Relaxed surfaces of BaZrN2 (P4/nmm)

Miller indices refer to the conventional cell with roughly a = 4.2 Å, c = 8.4 Å. A slab's termination, or an adsorbate's site, needn't be the most stable one. Unless it was free, the lattice is the bulk crystal's, which may come from another functional.

A (113) slab (12 Ba, 24 N and 12 Zr atoms), relaxed in r2SCAN:
48
Lattice="5.8973 0 0 2.9487 12.2013 0 0 0 28.1647" pbc="T T F"
Ba 2.949 9.796 8.076
N 5.897 9.875 8.354
Zr 2.949 2.118 8.607
N 1.53 0.86 9.198
N 4.367 0.86 9.198
Zr 5.897 11.383 9.624
Ba 5.897 7.76 9.803
N 2.949 3.57 9.932
N 2.949 8.087 10.011
Ba 5.897 3.602 10.18
Zr 5.897 0.263 10.6
N 4.414 10.893 11.161
N 7.381 10.893 11.161
Zr 2.949 9.308 11.574
Ba 2.949 5.633 11.702
N 5.897 1.688 12.005
N 5.897 5.74 12.031
Ba 2.949 1.661 12.164
Zr 5.897 10.255 12.686
N 4.419 8.686 13.099
N 7.376 8.686 13.099
Zr 5.897 7.102 13.512
Ba 5.897 3.516 13.983
N 2.949 3.63 14.017
N 5.897 11.596 14.147
Ba 2.949 11.71 14.181
Zr 2.949 8.124 14.653
N 4.427 6.54 15.066
N 7.367 6.54 15.066
Zr 2.949 4.972 15.479
Ba 2.949 1.364 16.001
N 2.949 9.487 16.134
N 5.897 1.337 16.16
Ba 5.897 9.593 16.462
Zr 5.897 5.918 16.59
N 1.465 4.333 17.003
N 4.432 4.333 17.003
Zr 5.897 2.762 17.565
Ba 2.949 11.624 17.985
N 5.897 7.139 18.153
N 5.897 11.656 18.232
Ba 2.949 7.467 18.361
Zr 2.949 3.843 18.541
N 1.53 2.165 18.967
N 4.367 2.165 18.967
Zr 2.949 0.907 19.558
N 2.949 5.351 19.811
Ba 5.897 5.43 20.089
